Relaxed structures: Fm-3m Au(111) on I-42d ZnSiAs2(110)

18 cells of Au(111) on 3 of ZnSiAs2(110), with [3-2-1] along [1-10]; the film is strained by +3.2% and −4.9% in the plane and +1.2% along its normal. The learned potential PET-MAD placed the film on the substrate, for up to three pairs of terminations. DFT then relaxed up to 6 Å on each side of the interface, with the rest of the substrate held and the rest of the film rigid, and the same atoms of each slab alone.

The interface (As72Au90Si36Zn36), relaxed in r2SCAN+rVV10:
234
Lattice="4.6433 6.4012 0 -15.5586 6.4012 0 0 0 48" pbc="T T F"
As -5.364 3.942 6.967
As 1.37 3.942 6.967
As -7.455 10.343 6.967
As -1.009 0.596 7.272
As -9.833 6.998 7.272
As -3.099 6.998 7.272
Zn -0.705 3.013 7.766
Si -11.905 6.024 7.789
Si -5.171 6.024 7.789
Si 1.563 6.024 7.789
Zn -9.53 9.414 7.766
Zn -2.796 9.414 7.766
Zn -4.47 3.272 9.211
Zn 2.264 3.272 9.211
Zn -6.561 9.673 9.211
Si -15.523 6.389 9.299
Si -8.789 6.389 9.299
Si -2.055 6.389 9.299
As -13.288 7.196 9.263
As -6.554 7.196 9.263
As 0.18 7.196 9.263
As -8.876 4.024 9.404
As -2.142 4.024 9.404
As -10.967 10.425 9.404
As -1.049 0.818 11.257
Si -1.048 3.183 11.318
As -5.544 3.961 11.334
As 1.19 3.961 11.334
Zn -12.174 6.41 11.321
Zn -5.44 6.41 11.321
Zn 1.294 6.41 11.321
As -9.873 7.219 11.257
As -3.14 7.219 11.257
Si -9.873 9.584 11.318
Si -3.139 9.584 11.318
As -7.635 10.363 11.334
As -8.912 3.96 13.231
As -2.178 3.96 13.231
As -11.002 10.362 13.231
Zn 0 0 13.28
Si -4.412 3.201 13.28
Si 2.322 3.201 13.28
Zn -8.825 6.401 13.28
Zn -2.091 6.401 13.28
As -13.265 7.242 13.33
As -6.531 7.242 13.33
As 0.203 7.242 13.33
Si -6.503 9.602 13.28
As -5.486 4.041 15.208
As 1.248 4.041 15.208
As -7.577 10.442 15.208
As -1.132 0.76 15.307
Zn -7.779 3.201 15.258
Zn -1.045 3.201 15.258
Si -12.192 6.401 15.258
Si -5.458 6.401 15.258
Si 1.276 6.401 15.258
As -9.957 7.161 15.307
As -3.223 7.161 15.307
Zn -9.87 9.602 15.258
Si 0 0 17.235
Zn -4.412 3.201 17.235
Zn 2.322 3.201 17.235
Si -8.825 6.401 17.235
Si -2.091 6.401 17.235
As -13.324 7.161 17.185
As -6.59 7.161 17.185
As 0.144 7.161 17.185
Zn -6.503 9.602 17.235
As -8.853 4.041 17.284
As -2.119 4.041 17.284
As -10.944 10.442 17.284
As -1.074 0.841 19.162
Si -7.779 3.201 19.212
Si -1.045 3.201 19.212
Zn -12.192 6.401 19.212
Zn -5.458 6.401 19.212
Zn 1.276 6.401 19.212
As -9.898 7.242 19.162
As -3.164 7.242 19.162
Si -9.87 9.602 19.212
As -5.545 3.96 19.261
As 1.189 3.96 19.261
As -7.635 10.362 19.261
As -8.912 3.96 21.139
As -2.178 3.96 21.139
As -11.002 10.362 21.139
Zn 0 0 21.189
Si -4.412 3.201 21.189
Si 2.322 3.201 21.189
Zn -8.825 6.401 21.189
Zn -2.091 6.401 21.189
As -13.265 7.242 21.238
As -6.531 7.242 21.238
As 0.203 7.242 21.238
Si -6.503 9.602 21.189
As -5.486 4.041 23.116
As 1.248 4.041 23.116
As -7.577 10.442 23.116
As -1.132 0.76 23.215
Zn -7.779 3.201 23.166
Zn -1.045 3.201 23.166
Si -12.192 6.401 23.166
Si -5.458 6.401 23.166
Si 1.276 6.401 23.166
As -9.957 7.161 23.215
As -3.223 7.161 23.215
Zn -9.87 9.602 23.166
Si 0.002 0.008 25.142
Zn -4.389 3.18 25.129
Si -8.82 6.381 25.139
As -13.324 7.169 25.097
As -6.584 7.163 25.096
As 0.138 7.151 25.088
Zn -6.491 9.6 25.135
Zn 2.302 3.204 25.161
As -8.849 4.026 25.181
As -2.109 4.031 25.196
Si -2.096 6.396 25.163
As -10.974 10.459 25.153
Zn -5.394 6.309 27.041
As -9.924 7.266 27.031
Si -9.844 9.609 27.021
As -1.096 0.807 27.075
Si -7.758 3.209 27.109
Si -1.033 3.176 27.127
Zn 1.285 6.311 27.051
Zn -12.185 6.366 27.101
As -3.141 7.244 27.127
As -7.636 10.36 27.149
As -5.53 3.912 27.156
As 1.196 3.905 27.238
As -9.011 4.124 28.893
As -2.231 4.026 28.996
Si -6.518 9.505 29.037
As -10.991 10.225 28.993
Zn 4.521 6.333 29.142
Zn -8.875 6.639 29.117
As -6.41 7.175 29.074
As 0.385 7.275 29.128
Si -4.495 3.252 29.19
Zn -2 6.498 29.178
As -13.31 7.08 29.162
Si -13.265 9.44 29.183
Au 2.416 6.84 30.743
Au -9.536 8.922 30.744
Au -5.78 4.566 30.871
Au -1.296 3.29 31.227
Au 1.488 3.968 31.23
Au -4.966 7.504 31.23
Au -13.161 5.521 31.344
Au -10.384 6.156 31.334
Au -2.223 8.161 31.311
Au 0.392 1.142 31.442
Au -8.53 3.933 31.352
Au -0.292 6.114 31.414
Au -7.686 6.799 31.449
Au -6.86 9.765 31.363
Au -3.129 5.47 31.46
Au -12.204 8.248 31.459
Au -11.327 11.181 31.534
Au -4.04 2.552 31.617
Au -1.165 1.654 33.705
Au -10.266 4.449 33.734
Au -0.148 4.431 33.673
Au -7.512 5.151 33.734
Au -4.811 5.886 33.744
Au -9.305 7.357 33.727
Au -6.572 8.056 33.746
Au -3.842 8.7 33.709
Au -8.425 10.168 33.685
Au 1.654 2.317 33.765
Au -5.742 3.043 33.779
Au -2.934 3.8 33.82
Au 2.57 5.188 33.754
Au -12.046 6.584 33.806
Au -1.973 6.596 33.801
Au 0.785 7.289 33.808
Au -11.138 9.445 33.761
Au -10.199 12.316 33.821
Au -2.747 2.101 36.142
Au 0.013 2.812 36.142
Au -7.327 3.524 36.142
Au -4.566 4.235 36.142
Au -11.907 4.946 36.142
Au -1.806 4.946 36.142
Au -9.146 5.657 36.142
Au 0.955 5.657 36.142
Au -6.386 6.369 36.142
Au 3.715 6.369 36.142
Au -13.726 7.08 36.142
Au -3.625 7.08 36.142
Au -10.965 7.791 36.142
Au -0.864 7.791 36.142
Au -8.205 8.502 36.142
Au -5.444 9.214 36.142
Au -12.785 9.925 36.142
Au -10.024 10.636 36.142
Au 0.296 1.158 38.543
Au -4.284 2.58 38.543
Au -1.523 3.292 38.543
Au -8.864 4.003 38.543
Au 1.237 4.003 38.543
Au -6.103 4.714 38.543
Au -3.342 5.425 38.543
Au -10.683 6.136 38.543
Au -0.582 6.136 38.543
Au -7.922 6.848 38.543
Au 2.179 6.848 38.543
Au -5.162 7.559 38.543
Au -12.502 8.27 38.543
Au -2.401 8.27 38.543
Au -9.742 8.982 38.543
Au -6.981 9.693 38.543
Au -11.561 11.115 38.543
Au -8.8 11.826 38.543
Au -1.25 1.634 41.007
Au 1.511 2.345 41.007
Au -5.83 3.057 41.007
Au -3.069 3.768 41.007
Au -10.409 4.479 41.007
Au -0.308 4.479 41.007
Au -7.649 5.19 41.007
Au 2.452 5.19 41.007
Au -4.888 5.902 41.007
Au -12.229 6.613 41.007
Au -2.128 6.613 41.007
Au -9.468 7.324 41.007
Au 0.633 7.324 41.007
Au -6.708 8.035 41.007
Au -3.947 8.746 41.007
Au -11.287 9.458 41.007
Au -8.527 10.169 41.007
Au -10.346 12.303 41.007

The strained slab of Fm-3m Au(111) alone (Au90), relaxed in r2SCAN+rVV10:
90
Lattice="4.6433 6.4012 0 -15.5586 6.4012 0 0 0 23.04" pbc="T T F"
Au 0.517 1.125 6.736
Au -4.062 2.547 6.736
Au -1.302 3.259 6.736
Au -8.642 3.969 6.736
Au 1.46 3.969 6.736
Au -5.881 4.681 6.736
Au -3.121 5.393 6.736
Au -10.461 6.103 6.736
Au -0.36 6.103 6.736
Au -7.7 6.814 6.736
Au 2.401 6.814 6.736
Au -4.94 7.526 6.736
Au -12.28 8.236 6.736
Au -2.179 8.236 6.736
Au -9.52 8.948 6.736
Au -6.759 9.66 6.736
Au -11.338 11.082 6.736
Au -8.578 11.794 6.736
Au -1.079 1.619 9.146
Au 1.682 2.33 9.146
Au -5.659 3.041 9.146
Au -2.898 3.753 9.146
Au -10.238 4.464 9.146
Au -0.137 4.464 9.146
Au -7.478 5.175 9.146
Au 2.623 5.175 9.146
Au -4.717 5.887 9.146
Au -12.057 6.597 9.146
Au -1.957 6.597 9.146
Au -9.297 7.308 9.146
Au 0.804 7.309 9.146
Au -6.537 8.02 9.146
Au -3.776 8.731 9.146
Au -11.116 9.442 9.146
Au -8.356 10.154 9.146
Au -10.175 12.288 9.146
Au -2.665 2.102 11.521
Au 0.095 2.814 11.521
Au -7.245 3.525 11.521
Au -4.485 4.236 11.521
Au -11.825 4.947 11.521
Au -1.724 4.947 11.521
Au -9.064 5.659 11.521
Au 1.037 5.659 11.521
Au -6.304 6.37 11.521
Au 3.797 6.37 11.521
Au -13.644 7.081 11.521
Au -3.543 7.081 11.521
Au -10.884 7.792 11.521
Au -0.783 7.792 11.521
Au -8.123 8.504 11.521
Au -5.362 9.215 11.521
Au -12.703 9.926 11.521
Au -9.942 10.637 11.521
Au 0.378 1.159 13.922
Au -4.202 2.582 13.922
Au -1.442 3.293 13.922
Au -8.782 4.004 13.922
Au 1.319 4.004 13.922
Au -6.021 4.715 13.922
Au -3.261 5.427 13.922
Au -10.601 6.138 13.922
Au -0.5 6.138 13.922
Au -7.841 6.849 13.922
Au 2.26 6.849 13.922
Au -5.08 7.56 13.922
Au -12.42 8.271 13.922
Au -2.319 8.272 13.922
Au -9.66 8.983 13.922
Au -6.899 9.694 13.922
Au -11.479 11.117 13.922
Au -8.718 11.828 13.922
Au -1.168 1.635 16.386
Au 1.593 2.346 16.386
Au -5.748 3.058 16.386
Au -2.987 3.769 16.386
Au -10.328 4.48 16.386
Au -0.227 4.48 16.386
Au -7.567 5.191 16.386
Au 2.534 5.192 16.386
Au -4.806 5.903 16.386
Au -12.147 6.614 16.386
Au -2.046 6.614 16.386
Au -9.386 7.325 16.386
Au 0.715 7.325 16.386
Au -6.626 8.037 16.386
Au -3.865 8.748 16.386
Au -11.206 9.459 16.386
Au -8.445 10.17 16.386
Au -10.264 12.304 16.386
